Relaxed point defects in LiGeSbTe3 (P1)

Each is one defect in a periodic cell, named by the atoms that it adds and removes. Nearby atoms may have rearranged, and its site needn't be the most stable one. Unless it was free, the lattice is the bulk crystal's, which may come from another functional.

Te in place of one Li atom (Ge8Li7Sb8Te25, charge -1), loosely relaxed in r2SCAN+rVV10:
48
Lattice="9.8544 -0.5045 -5.5649 -1.2634 2.8704 -10.959 7.5916 9.111 5.2479" pbc="T T T"
Te 8.536 2.374 -16.315
Te 7.29 2.495 -13.69
Sb 10.005 4.412 -12.919
Li 7.571 7.246 -11.029
Li 6.191 3.06 -10.8
Te 9.963 8.562 -10.165
Te 8.692 4.387 -10.142
Te 1.581 4.548 -9.987
Ge 12.455 10.398 -9.457
Ge 9.966 2.046 -9.371
Ge 11.284 6.238 -9.378
Ge 2.564 2.04 -9.277
Ge 3.794 6.196 -9.324
Te 13.631 7.466 -8.425
Te 6.236 7.574 -8.419
Te 4.86 3.225 -8.194
Sb 8.782 9.137 -7.524
Sb 6.341 0.86 -7.42
Sb 7.639 5.003 -7.374
Te 8.642 2.389 -6.553
Te 11.337 10.478 -6.579
Te 2.572 6.149 -6.377
Te 10.024 6.22 -6.417
Te 1.323 1.899 -6.329
Li 5.195 7.993 -5.662
Li 12.596 8.066 -5.691
Li 11.273 3.776 -5.597
Li 3.818 3.724 -5.471
Te 14.981 9.358 -4.833
Te 13.609 5.112 -4.745
Te 4.898 0.736 -4.602
Te 6.239 4.91 -4.629
Te 7.653 9.058 -4.639
Ge 7.522 2.59 -3.806
Ge 8.913 6.785 -3.848
Te 11.18 8.079 -2.925
Te 2.459 3.778 -2.779
Te 9.811 3.846 -2.843
Sb 12.511 5.677 -2.063
Sb 5.162 5.604 -1.956
Sb 6.542 9.699 -1.987
Sb 3.892 1.384 -1.929
Te 14.864 6.97 -1.131
Te 6.294 2.639 -0.963
Te 7.542 6.821 -0.915
Li 10.158 8.575 -0.288
Ge 6.394 7.32 1.664
Te 8.707 8.719 2.6

Te in place of one Li atom (Ge8Li7Sb8Te25, charge +2, atomic moments summing to 0.6 μB), loosely relaxed in r2SCAN+rVV10:
48
Lattice="9.8544 -0.5045 -5.5649 -1.2634 2.8704 -10.959 7.5916 9.111 5.2479" pbc="T T T"
Te 7.301 2.555 -13.658
Sb 9.968 4.397 -12.855
Li 7.607 7.303 -11.035
Te -1.142 2.927 -10.819
Li 6.175 3.12 -10.778
Te 10.016 8.61 -10.17
Te 8.628 4.364 -10.121
Te 1.344 4.219 -9.954
Ge 12.503 10.432 -9.482
Ge 11.294 6.244 -9.41
Ge 9.968 2.041 -9.334
Ge 3.892 6.234 -9.293
Ge 2.578 1.8 -9.238
Te 13.598 7.46 -8.415
Te 6.117 7.466 -8.286
Te 4.784 3.167 -8.222
Sb 7.604 5.032 -7.452
Sb 8.945 9.177 -7.525
Sb 6.274 0.845 -7.431
Te 11.325 10.428 -6.55
Te 8.572 2.294 -6.473
Te 9.973 6.246 -6.479
Te 2.537 6.127 -6.402
Te 1.274 1.91 -6.277
Li 12.61 8.015 -5.698
Li 11.295 3.845 -5.612
Li 5.117 7.963 -5.55
Li 3.829 3.718 -5.478
Te 14.965 9.325 -4.812
Te 13.69 5.136 -4.724
Te 7.603 9.045 -4.651
Te 4.936 0.793 -4.578
Te 6.276 4.974 -4.618
Ge 8.875 6.74 -3.905
Ge 7.535 2.671 -3.77
Te 11.187 8.059 -2.991
Te 9.915 3.912 -2.866
Te 2.445 3.789 -2.761
Sb 12.563 5.703 -2.123
Sb 3.877 1.424 -1.955
Sb 5.18 5.613 -2.007
Sb 6.52 9.741 -2.018
Te 14.952 7.004 -1.056
Te 6.254 2.646 -0.918
Te 7.551 6.866 -0.946
Li 10.22 8.59 -0.346
Ge 6.353 7.439 1.578
Te 8.755 8.714 2.525

Li in place of one Te atom (Ge8Li9Sb8Te23, charge +1), loosely relaxed in r2SCAN+rVV10:
48
Lattice="9.8544 -0.5045 -5.5649 -1.2634 2.8704 -10.959 7.5916 9.111 5.2479" pbc="T T T"
Te 7.381 2.513 -13.78
Sb 9.766 4.9 -13.057
Li 6.317 3.112 -11.026
Li 7.53 7.291 -10.495
Te 8.709 4.379 -10.196
Te 10.011 8.619 -10.191
Te 1.231 4.368 -9.966
Ge 10.039 2.037 -9.434
Ge 11.318 6.275 -9.426
Ge 12.587 10.375 -9.445
Ge 3.852 6.109 -9.292
Ge 2.573 2.031 -9.221
Te 13.669 7.455 -8.474
Te 4.93 3.216 -8.272
Te 6.136 7.342 -8.109
Sb 6.333 0.801 -7.484
Sb 7.663 4.972 -7.475
Sb 8.962 9.224 -7.532
Te 11.314 10.494 -6.555
Te 2.454 6.223 -6.458
Te 10.075 6.212 -6.465
Te 1.314 2.023 -6.36
Te 8.72 1.998 -6.387
Li 11.405 3.733 -5.798
Li 12.613 8.051 -5.726
Li 3.847 3.79 -5.587
Li 5.151 8.01 -5.512
Te 15.041 9.197 -4.813
Te 13.687 5.073 -4.725
Te 7.681 9.111 -4.676
Te 6.355 4.82 -4.611
Te 4.99 0.781 -4.534
Ge 7.271 2.244 -4.015
Ge 9.078 6.914 -3.938
Te 2.503 3.825 -2.873
Te 11.267 8.21 -2.924
Li 8.612 4.439 -2.671
Sb 12.56 5.667 -2.103
Sb 6.576 9.819 -2.067
Sb 5.205 5.57 -2.006
Sb 3.834 1.47 -1.853
Te 14.924 6.997 -1.13
Te 6.298 2.674 -0.899
Te 7.66 6.671 -0.942
Li 9.969 8.629 -0.273
Li 0.181 0.143 0.048
Ge 6.394 7.367 1.638
Te 8.756 8.702 2.596

Li in place of one Te atom (Ge8Li9Sb8Te23, charge +3), loosely relaxed in r2SCAN+rVV10:
48
Lattice="9.8544 -0.5045 -5.5649 -1.2634 2.8704 -10.959 7.5916 9.111 5.2479" pbc="T T T"
Te 7.375 2.425 -13.895
Sb 10.189 4.227 -12.87
Li 6.358 3.121 -11.07
Li 7.411 7.377 -10.484
Te 9.964 8.546 -10.218
Te 8.701 4.483 -10.068
Te 1.314 4.342 -10.03
Ge 12.613 10.337 -9.497
Ge 11.252 6.206 -9.427
Ge 2.646 1.996 -9.319
Ge 9.911 2.115 -9.307
Ge 3.892 6.171 -9.268
Te 13.625 7.496 -8.416
Te 4.936 3.219 -8.297
Te 6.131 7.41 -8.069
Sb 8.978 9.23 -7.566
Sb 6.351 0.853 -7.511
Sb 7.634 5.042 -7.384
Te 11.341 10.496 -6.58
Te 1.183 2.145 -6.396
Te 8.729 2.073 -6.405
Te 2.593 6.153 -6.385
Te 10.084 6.259 -6.447
Li 11.438 3.808 -5.843
Li 12.638 8.087 -5.674
Li 3.815 3.657 -5.594
Li 5.168 7.956 -5.447
Te 15.089 9.295 -4.808
Te 13.692 5.13 -4.701
Te 7.697 9.069 -4.67
Te 6.191 4.865 -4.637
Te 5.117 0.83 -4.535
Ge 7.297 2.362 -4.024
Ge 9.085 6.9 -3.92
Te 11.234 8.277 -2.852
Te 2.522 3.79 -2.848
Li 8.079 4.651 -2.624
Sb 6.428 9.683 -2.181
Sb 12.58 5.8 -2.112
Sb 5.082 5.601 -1.984
Sb 3.957 1.481 -1.881
Te 14.91 6.962 -1.106
Te 6.368 2.729 -0.853
Te 7.57 6.804 -0.918
Li 10.108 8.359 -0.139
Li 0.221 0.205 0.007
Ge 6.433 7.452 1.626
Te 8.825 8.752 2.539

Li in place of one Te atom (Ge8Li9Sb8Te23, charge -1), relaxed in r2SCAN+rVV10:
48
Lattice="9.8544 -0.5045 -5.5649 -1.2634 2.8704 -10.959 7.5916 9.111 5.2479" pbc="T T T"
Te 7.348 2.46 -13.762
Sb 10.961 5.326 -12.554
Li 6.202 3.048 -11.13
Li -1.215 2.913 -10.937
Te 9.788 8.507 -10.246
Te 1.192 4.325 -10.074
Te 8.574 4.432 -10.127
Ge 10.918 6.078 -9.778
Ge 9.899 2.024 -9.375
Ge 12.634 10.306 -9.415
Ge 3.503 6.046 -9.307
Ge 2.524 1.98 -9.222
Te 13.705 7.312 -8.941
Te 4.829 3.239 -8.1
Te 5.965 7.322 -8.059
Sb 8.847 9.131 -7.601
Sb 7.506 4.969 -7.463
Sb 6.227 0.821 -7.338
Te 11.256 10.428 -6.619
Te 9.982 6.261 -6.507
Te 8.696 1.972 -6.353
Te 1.172 2.02 -6.327
Li 3.517 7.141 -6.246
Li 11.164 3.759 -5.64
Li 12.421 8.037 -5.622
Li 5.556 8.483 -5.526
Li 3.988 3.299 -5.293
Te 13.584 5.076 -4.794
Te 14.889 9.255 -4.813
Te 6.32 4.834 -4.603
Te 7.804 9.347 -4.616
Te 5.034 0.734 -4.507
Ge 7.424 2.407 -3.857
Ge 8.975 6.931 -3.923
Te 2.386 3.754 -2.861
Te 11.165 8.287 -2.941
Te 9.999 3.805 -2.769
Sb 12.456 5.569 -2.16
Sb 5.14 5.564 -2.081
Sb 6.46 9.72 -2.027
Sb 3.667 1.346 -1.766
Te 14.921 6.953 -1.14
Te 7.488 6.795 -0.987
Te 6.123 2.608 -0.81
Li 10.073 8.79 -0.256
Li 8.706 4.321 -0.219
Ge 6.309 7.43 1.56
Te 8.716 8.665 2.494

Li in place of one Te atom (Ge8Li9Sb8Te23, charge -3), loosely relaxed in r2SCAN+rVV10:
48
Lattice="9.8544 -0.5045 -5.5649 -1.2634 2.8704 -10.959 7.5916 9.111 5.2479" pbc="T T T"
Te 7.214 2.667 -13.648
Sb 10.108 4.708 -12.938
Sb 12.088 6.593 -12.302
Li 6.171 3.181 -10.969
Te 9.974 8.629 -10.3
Te 1.16 4.494 -10.084
Te 8.616 4.456 -10.146
Ge 11.294 6.296 -9.61
Ge 12.619 10.452 -9.531
Ge 3.511 6.209 -9.402
Ge 9.891 2.132 -9.343
Te 6.147 7.41 -8.353
Te 13.493 7.585 -8.372
Te 4.812 3.161 -8.262
Sb 8.855 9.243 -7.729
Sb 7.616 5.017 -7.422
Sb 6.307 0.723 -7.314
Li 4.573 5.562 -6.915
Te 11.196 10.555 -6.566
Te 9.988 6.306 -6.51
Te 8.645 2.152 -6.414
Te 1.196 2.076 -6.348
Li 9.803 -0.454 -5.606
Li 12.504 8.169 -5.632
Li 11.261 3.84 -5.476
Li 5.051 8.16 -5.511
Li 3.91 3.301 -5.265
Te 14.952 9.36 -4.785
Te 7.51 9.314 -4.73
Te 4.814 0.723 -4.584
Te 6.109 5.093 -4.632
Te 13.605 5.252 -4.618
Ge 8.875 7 -3.977
Ge 10.137 10.804 -3.89
Ge 7.431 2.731 -3.801
Te 11.126 8.255 -3.051
Te 2.403 3.878 -2.847
Te 9.676 4.013 -2.842
Sb 6.408 9.919 -2.111
Sb 3.749 1.439 -1.874
Sb 4.936 5.687 -1.799
Te 15.043 7.212 -1.066
Te 6.159 2.734 -0.988
Te 7.448 6.911 -0.974
Li 10.025 8.689 -0.364
Li 8.783 4.532 -0.113
Ge 6.324 7.489 1.588
Te 8.725 8.778 2.466

Li in place of one Te atom (Ge8Li9Sb8Te23, charge -2, atomic moments summing to 0.5 μB), loosely relaxed in r2SCAN+rVV10:
48
Lattice="9.8544 -0.5045 -5.5649 -1.2634 2.8704 -10.959 7.5916 9.111 5.2479" pbc="T T T"
Te 7.219 2.671 -13.653
Sb 10.075 4.797 -12.963
Sb 12.125 6.629 -12.275
Li 6.184 3.169 -10.965
Te 9.97 8.63 -10.304
Te 1.148 4.497 -10.077
Te 8.617 4.458 -10.149
Ge 11.299 6.341 -9.594
Ge 12.615 10.451 -9.522
Ge 9.893 2.119 -9.368
Ge 3.516 6.161 -9.435
Te 4.823 3.142 -8.258
Te 6.167 7.405 -8.344
Te 13.515 7.576 -8.346
Sb 8.869 9.244 -7.704
Sb 7.637 5.039 -7.431
Sb 6.291 0.711 -7.315
Li 4.625 5.559 -6.966
Te 11.196 10.554 -6.56
Te 10 6.333 -6.521
Te 1.18 2.095 -6.354
Te 8.637 2.118 -6.373
Li 12.503 8.18 -5.623
Li 11.263 3.844 -5.533
Li 5.093 8.166 -5.497
Li 3.921 3.27 -5.274
Te 14.953 9.351 -4.761
Te 7.51 9.358 -4.741
Te 4.817 0.713 -4.56
Te 6.088 5.068 -4.631
Te 13.589 5.201 -4.566
Ge 8.89 7.053 -3.984
Ge 10.142 10.83 -3.892
Ge 7.441 2.688 -3.834
Te 11.116 8.275 -3.035
Te 2.392 3.871 -2.865
Te 9.667 4.054 -2.886
Sb 6.407 9.917 -2.113
Sb 3.733 1.435 -1.883
Sb 4.948 5.659 -1.801
Te 14.967 7.145 -1.074
Te 7.445 6.914 -0.985
Te 6.135 2.72 -0.921
Li 17.354 8.618 -0.361
Li 10.016 8.717 -0.359
Li 8.764 4.532 -0.11
Ge 6.35 7.493 1.59
Te 8.731 8.773 2.465

Li in place of one Sb atom (Ge8Li9Sb7Te24, charge -2), relaxed in r2SCAN+rVV10:
48
Lattice="9.8544 -0.5045 -5.5649 -1.2634 2.8704 -10.959 7.5916 9.111 5.2479" pbc="T T T"
Te 7.302 2.603 -13.706
Li 10.135 4.491 -12.913
Li 6.282 3.126 -10.972
Li -1.089 2.978 -10.869
Te 8.725 4.333 -10.178
Te 9.965 8.568 -10.198
Te 1.259 4.298 -9.954
Ge 11.327 6.246 -9.5
Ge 12.561 10.484 -9.437
Ge 2.501 1.983 -9.253
Ge 9.968 2.015 -9.323
Ge 3.837 6.126 -9.302
Te 6.229 7.384 -8.394
Te 13.584 7.511 -8.339
Te 4.858 3.164 -8.242
Sb 7.624 5.011 -7.568
Sb 8.898 9.181 -7.541
Sb 6.256 0.771 -7.325
Te 11.289 10.443 -6.55
Te 8.685 2.017 -6.393
Te 1.175 2.093 -6.379
Te 2.591 6.234 -6.393
Te 9.965 6.25 -6.446
Li 4.98 7.791 -5.673
Li 12.54 8.019 -5.63
Li 3.832 3.809 -5.511
Li 11.25 3.821 -5.513
Te 14.951 9.275 -4.755
Te 13.688 5.097 -4.714
Te 7.459 9.154 -4.744
Te 6.289 5.017 -4.648
Te 4.898 0.793 -4.526
Ge 8.842 6.714 -3.86
Ge 7.632 2.724 -3.846
Te 9.905 3.901 -2.894
Te 11.164 8.073 -2.946
Te 2.419 3.781 -2.731
Sb 12.592 5.684 -2.062
Sb 6.428 9.824 -2.107
Sb 5.179 5.65 -2.017
Sb 3.786 1.4 -1.789
Te 14.979 6.996 -1.071
Te 7.538 6.893 -0.976
Te 6.244 2.646 -0.876
Li 10.102 8.795 -0.272
Li 8.857 4.438 -0.238
Ge 6.394 7.473 1.607
Te 8.758 8.701 2.526

Li in place of one Sb atom (Ge8Li9Sb7Te24, charge -1, atomic moments summing to 0.6 μB), relaxed in r2SCAN+rVV10:
48
Lattice="9.8544 -0.5045 -5.5649 -1.2634 2.8704 -10.959 7.5916 9.111 5.2479" pbc="T T T"
Te 7.305 2.59 -13.697
Li 10.13 4.479 -12.909
Li 6.287 3.125 -10.964
Li -1.081 2.976 -10.864
Te 8.729 4.343 -10.18
Te 9.978 8.545 -10.206
Te 1.255 4.315 -9.959
Ge 11.327 6.244 -9.482
Ge 12.569 10.491 -9.428
Ge 2.5 2.019 -9.27
Ge 9.973 2.041 -9.33
Ge 3.828 6.143 -9.302
Te 6.224 7.387 -8.396
Te 13.586 7.508 -8.344
Te 4.861 3.158 -8.24
Sb 7.613 5.021 -7.579
Sb 8.905 9.189 -7.543
Sb 6.231 0.753 -7.329
Te 11.289 10.44 -6.565
Te 8.66 1.996 -6.39
Te 1.181 2.08 -6.388
Te 2.582 6.222 -6.379
Te 9.96 6.254 -6.443
Li 4.975 7.791 -5.677
Li 12.536 8.02 -5.635
Li 3.84 3.799 -5.51
Li 11.246 3.821 -5.518
Te 6.297 5.016 -4.654
Te 13.689 5.095 -4.728
Te 7.474 9.153 -4.736
Te 14.946 9.272 -4.746
Te 4.903 0.797 -4.517
Ge 7.632 2.75 -3.863
Ge 8.844 6.705 -3.856
Te 9.892 3.882 -2.893
Te 11.17 8.057 -2.947
Te 2.421 3.784 -2.735
Sb 12.61 5.693 -2.06
Sb 6.434 9.822 -2.096
Sb 5.185 5.669 -2.011
Sb 3.77 1.398 -1.79
Te 14.977 6.995 -1.074
Te 7.542 6.899 -0.964
Te 6.237 2.644 -0.87
Li 10.103 8.796 -0.276
Li 8.849 4.438 -0.239
Ge 6.4 7.471 1.613
Te 8.765 8.693 2.527

Li in place of one Ge atom (Ge7Li9Sb8Te24, charge -1), relaxed in r2SCAN+rVV10:
48
Lattice="9.8544 -0.5045 -5.5649 -1.2634 2.8704 -10.959 7.5916 9.111 5.2479" pbc="T T T"
Te 7.31 2.574 -13.773
Sb 9.989 4.379 -12.957
Li 6.196 3.131 -11.026
Te 9.963 8.575 -10.205
Te 8.627 4.338 -10.115
Te 1.371 4.319 -9.982
Ge 12.548 10.431 -9.483
Li 3.783 6.139 -9.371
Ge 11.277 6.252 -9.408
Ge 9.927 2.024 -9.277
Ge 2.57 1.911 -9.245
Te 13.597 7.515 -8.457
Te 6.212 7.379 -8.345
Te 4.865 3.17 -8.221
Sb 8.844 9.154 -7.574
Sb 7.608 5.066 -7.483
Sb 6.332 0.816 -7.382
Te 11.296 10.431 -6.538
Te 8.708 2.047 -6.398
Te 2.512 6.136 -6.381
Te 9.957 6.284 -6.447
Te 1.222 1.939 -6.283
Li 12.622 7.918 -5.653
Li 11.302 3.878 -5.582
Li 5.174 7.908 -5.636
Li 3.803 3.739 -5.512
Te 14.986 9.296 -4.797
Te 13.678 5.17 -4.73
Te 7.553 9.203 -4.709
Te 4.928 0.788 -4.575
Te 6.207 4.977 -4.64
Ge 8.835 6.878 -3.896
Ge 7.492 2.636 -3.787
Te 9.852 3.884 -2.853
Te 11.142 8.112 -2.888
Te 2.435 3.777 -2.761
Sb 12.606 5.745 -2.152
Sb 6.452 9.829 -2.073
Sb 5.14 5.64 -1.996
Sb 3.925 1.44 -1.916
Te 14.97 6.973 -1.068
Te 6.279 2.691 -1.006
Te 7.532 6.879 -0.993
Li 10.11 8.634 -0.166
Li 8.805 4.447 -0.096
Li 0.212 0.198 0.041
Ge 6.4 7.444 1.57
Te 8.751 8.698 2.55

Li in place of one Ge atom (Ge7Li9Sb8Te24, charge -2, atomic moments summing to 0.5 μB), relaxed in r2SCAN+rVV10:
48
Lattice="9.8544 -0.5045 -5.5649 -1.2634 2.8704 -10.959 7.5916 9.111 5.2479" pbc="T T T"
Te 7.329 2.562 -13.8
Sb 9.939 4.361 -12.884
Li 6.225 3.128 -11.037
Te 9.991 8.579 -10.225
Te 8.648 4.365 -10.129
Te 1.374 4.333 -9.989
Li 3.757 6.178 -9.396
Ge 11.286 6.24 -9.415
Ge 12.522 10.434 -9.449
Ge 9.912 2.036 -9.296
Ge 2.547 1.931 -9.234
Te 13.608 7.503 -8.46
Te 6.203 7.379 -8.345
Te 4.868 3.158 -8.238
Sb 8.848 9.158 -7.576
Sb 6.321 0.804 -7.351
Sb 7.554 5.055 -7.418
Te 11.316 10.444 -6.581
Te 8.744 2.05 -6.454
Te 1.267 1.942 -6.355
Te 2.526 6.112 -6.39
Te 9.939 6.269 -6.423
Li 12.623 7.917 -5.662
Li 11.312 3.882 -5.574
Li 5.173 7.908 -5.638
Li 3.832 3.737 -5.505
Te 13.688 5.236 -4.77
Te 14.987 9.316 -4.801
Te 6.239 4.995 -4.652
Te 7.563 9.199 -4.719
Te 4.931 0.786 -4.573
Ge 8.824 6.868 -3.875
Ge 7.49 2.633 -3.806
Te 11.153 8.106 -2.887
Te 2.439 3.768 -2.773
Te 9.842 3.874 -2.845
Sb 12.603 5.741 -2.134
Sb 6.462 9.814 -2.067
Sb 5.112 5.619 -1.956
Sb 3.888 1.408 -1.848
Te 14.971 6.974 -1.068
Te 6.294 2.671 -1.012
Te 7.51 6.881 -0.964
Li 10.11 8.633 -0.177
Li 8.802 4.454 -0.091
Li 0.228 0.209 0.031
Ge 6.351 7.45 1.597
Te 8.758 8.691 2.542

Sb in place of one Te atom (Ge8Li8Sb9Te23, charge -1), loosely relaxed in r2SCAN+rVV10:
48
Lattice="9.8544 -0.5045 -5.5649 -1.2634 2.8704 -10.959 7.5916 9.111 5.2479" pbc="T T T"
Te 7.257 2.58 -13.736
Sb 10.095 4.478 -12.941
Li 6.251 3.125 -11.002
Te 9.927 8.603 -10.214
Te 8.651 4.381 -10.143
Te 1.245 4.263 -10.033
Ge 11.272 6.292 -9.481
Ge 12.577 10.426 -9.46
Ge 9.951 2.063 -9.34
Ge 3.804 6.173 -9.288
Ge 2.542 1.852 -9.216
Te 13.568 7.492 -8.376
Te 4.855 3.162 -8.254
Te 6.169 7.379 -8.328
Sb 8.897 9.217 -7.584
Sb 7.596 5.009 -7.478
Sb 6.265 0.804 -7.396
Te 11.267 10.449 -6.554
Te 9.965 6.268 -6.497
Te 8.671 2.049 -6.377
Sb 2.59 6.248 -6.44
Te 1.243 1.974 -6.315
Li 11.248 3.822 -5.589
Li 5.183 7.918 -5.564
Li 12.56 8.043 -5.617
Li 3.87 3.694 -5.511
Te 14.978 9.305 -4.78
Te 6.22 4.968 -4.653
Te 13.659 5.104 -4.733
Te 7.545 9.225 -4.714
Te 4.938 0.766 -4.551
Ge 8.924 6.912 -3.912
Ge 7.559 2.674 -3.829
Te 11.183 8.105 -2.961
Te 2.432 3.814 -2.791
Te 9.867 3.953 -2.845
Sb 6.447 9.842 -2.103
Sb 12.754 5.506 -1.994
Sb 5.165 5.621 -2.009
Sb 3.843 1.445 -1.898
Te 7.532 6.873 -0.999
Te 15.02 6.951 -1.041
Te 6.22 2.678 -0.884
Li 10.161 8.653 -0.263
Li 8.815 4.457 -0.125
Li 0.138 0.141 0.054
Ge 6.414 7.479 1.555
Te 8.732 8.721 2.532

Sb in place of one Li atom (Ge8Li7Sb9Te24, charge +2), relaxed in r2SCAN+rVV10:
48
Lattice="9.8544 -0.5045 -5.5649 -1.2634 2.8704 -10.959 7.5916 9.111 5.2479" pbc="T T T"
Te 7.255 2.589 -13.627
Sb 9.984 4.417 -12.89
Sb -1.165 2.977 -10.884
Li 6.214 3.151 -10.854
Te 9.98 8.59 -10.195
Te 8.662 4.356 -10.104
Te 1.342 4.238 -9.976
Ge 12.527 10.437 -9.472
Ge 11.278 6.248 -9.42
Ge 10.002 2.029 -9.342
Ge 3.883 6.197 -9.292
Ge 2.587 1.844 -9.237
Te 13.591 7.467 -8.413
Te 4.833 3.141 -8.237
Te 6.145 7.419 -8.246
Sb 8.962 9.195 -7.55
Sb 7.599 5.089 -7.484
Sb 6.236 0.772 -7.44
Te 11.316 10.453 -6.558
Te 9.967 6.292 -6.479
Te 8.633 2.07 -6.389
Te 2.533 6.151 -6.405
Te 1.267 1.942 -6.313
Li 12.591 8.035 -5.705
Li 11.289 3.869 -5.626
Li 3.841 3.729 -5.506
Li 5.103 7.927 -5.526
Te 14.964 9.304 -4.8
Te 13.708 5.111 -4.723
Te 7.535 9.158 -4.703
Te 4.942 0.789 -4.571
Te 6.284 4.969 -4.633
Ge 8.847 6.822 -3.932
Ge 7.537 2.657 -3.746
Te 11.191 8.079 -2.996
Te 9.914 3.922 -2.903
Te 2.45 3.808 -2.766
Sb 12.571 5.711 -2.124
Sb 6.482 9.8 -2.051
Sb 3.884 1.441 -1.953
Sb 5.188 5.629 -2.016
Te 14.954 6.964 -1.056
Te 7.548 6.891 -0.972
Te 6.263 2.67 -0.894
Li 10.207 8.623 -0.341
Li 8.854 4.464 -0.149
Ge 6.356 7.473 1.547
Te 8.768 8.732 2.513

Ge in place of one Te atom (Ge9Li8Sb8Te23, charge -2), loosely relaxed in r2SCAN+rVV10:
48
Lattice="9.8544 -0.5045 -5.5649 -1.2634 2.8704 -10.959 7.5916 9.111 5.2479" pbc="T T T"
Te 7.255 2.597 -13.722
Sb 10.196 4.571 -12.888
Li 6.237 3.129 -11.002
Li -1.107 2.991 -10.895
Te 8.639 4.378 -10.158
Te 9.918 8.641 -10.245
Te 1.232 4.29 -10.024
Ge 11.352 6.304 -9.667
Ge 12.58 10.44 -9.446
Ge 9.939 2.061 -9.347
Ge 2.553 1.742 -9.181
Ge 3.744 6.19 -9.195
Te 13.565 7.492 -8.391
Te 4.845 3.138 -8.254
Te 6.167 7.369 -8.318
Sb 8.906 9.194 -7.606
Sb 7.591 4.991 -7.475
Sb 6.24 0.79 -7.364
Te 11.265 10.446 -6.561
Ge 2.598 6.249 -6.486
Te 9.96 6.27 -6.533
Te 8.668 2.033 -6.365
Te 1.252 1.971 -6.315
Li 11.247 3.805 -5.572
Li 3.805 3.868 -5.575
Li 5.136 7.847 -5.569
Li 12.564 8.04 -5.604
Te 14.986 9.313 -4.773
Te 6.215 4.962 -4.661
Te 13.649 5.127 -4.734
Te 7.521 9.245 -4.722
Te 4.942 0.776 -4.534
Ge 8.94 6.931 -3.935
Ge 7.558 2.659 -3.817
Te 11.175 8.145 -3.007
Te 2.423 3.832 -2.804
Te 9.857 3.974 -2.843
Sb 6.445 9.851 -2.108
Sb 5.148 5.606 -1.991
Sb 12.89 5.286 -1.9
Sb 3.81 1.468 -1.84
Te 7.517 6.877 -1
Te 15.039 6.945 -1.03
Te 6.184 2.687 -0.833
Li 10.191 8.652 -0.294
Li 8.812 4.467 -0.137
Ge 6.41 7.477 1.562
Te 8.734 8.713 2.519

Ge in place of one Te atom (Ge9Li8Sb8Te23, charge -1, atomic moments summing to 0.6 μB), loosely relaxed in r2SCAN+rVV10:
48
Lattice="9.8544 -0.5045 -5.5649 -1.2634 2.8704 -10.959 7.5916 9.111 5.2479" pbc="T T T"
Te 7.242 2.598 -13.725
Sb 10.219 4.579 -12.91
Li 6.231 3.127 -11.006
Li -1.116 2.988 -10.904
Te 8.643 4.372 -10.167
Te 9.911 8.651 -10.234
Te 1.224 4.262 -10.012
Ge 11.37 6.325 -9.661
Ge 12.565 10.445 -9.451
Ge 9.947 2.052 -9.334
Ge 3.755 6.185 -9.209
Te 13.575 7.478 -8.39
Te 4.844 3.137 -8.264
Te 6.161 7.363 -8.288
Sb 8.89 9.195 -7.608
Sb 7.606 4.996 -7.478
Sb 6.246 0.805 -7.378
Te 9.972 6.274 -6.564
Ge 2.61 6.245 -6.485
Te 11.25 10.443 -6.528
Te 8.659 2.036 -6.353
Te 1.229 2.003 -6.303
Li 3.812 3.846 -5.567
Li 11.246 3.804 -5.578
Li 5.146 7.865 -5.554
Li 12.562 8.034 -5.599
Te 14.989 9.298 -4.778
Te 13.638 5.127 -4.704
Te 7.516 9.253 -4.728
Te 6.221 4.971 -4.647
Te 4.934 0.779 -4.544
Ge 8.934 6.958 -3.955
Ge 10.156 10.83 -3.906
Ge 7.565 2.651 -3.816
Te 11.168 8.139 -2.99
Te 9.868 3.954 -2.86
Te 2.424 3.826 -2.795
Sb 6.434 9.864 -2.112
Sb 5.152 5.585 -1.997
Sb 3.839 1.47 -1.854
Sb 12.877 5.288 -1.901
Te 7.516 6.873 -1.023
Te 15.019 6.949 -1.024
Te 6.198 2.695 -0.833
Li 10.178 8.665 -0.292
Li 8.81 4.469 -0.141
Ge 6.424 7.475 1.551
Te 8.731 8.712 2.509

Ge in place of one Li atom (Ge9Li7Sb8Te24, charge +1), relaxed in r2SCAN+rVV10:
48
Lattice="9.8544 -0.5045 -5.5649 -1.2634 2.8704 -10.959 7.5916 9.111 5.2479" pbc="T T T"
Te 7.268 2.592 -13.662
Sb 9.988 4.413 -12.929
Li 6.241 3.143 -10.914
Te 9.96 8.582 -10.196
Te 8.673 4.363 -10.11
Te 1.245 4.208 -10.019
Ge 12.562 10.443 -9.473
Ge 11.27 6.255 -9.413
Ge 10.001 2.034 -9.346
Ge 3.859 6.177 -9.294
Ge 2.56 1.875 -9.246
Te 13.597 7.473 -8.414
Te 4.845 3.143 -8.258
Te 6.145 7.382 -8.264
Sb 7.613 5.054 -7.476
Sb 8.929 9.208 -7.545
Sb 6.275 0.788 -7.421
Te 11.296 10.451 -6.554
Te 9.975 6.278 -6.468
Te 8.692 2.006 -6.364
Te 2.54 6.144 -6.402
Te 1.262 1.939 -6.312
Li 12.584 8.035 -5.691
Li 11.279 3.86 -5.616
Ge 9.957 -0.373 -5.509
Li 3.846 3.728 -5.521
Li 5.122 7.927 -5.548
Te 14.974 9.295 -4.795
Te 13.688 5.108 -4.715
Te 7.534 9.184 -4.714
Te 4.936 0.773 -4.567
Te 6.274 4.964 -4.637
Ge 8.833 6.868 -3.928
Ge 7.561 2.648 -3.774
Te 11.185 8.102 -2.966
Te 9.904 3.913 -2.896
Te 2.451 3.804 -2.767
Sb 12.616 5.752 -2.087
Sb 6.473 9.829 -2.078
Sb 3.879 1.438 -1.953
Sb 5.187 5.632 -2.004
Te 14.99 6.984 -1.054
Te 7.56 6.873 -0.966
Te 6.252 2.671 -0.897
Li 10.172 8.63 -0.28
Li 8.845 4.45 -0.146
Ge 6.38 7.479 1.564
Te 8.738 8.741 2.579
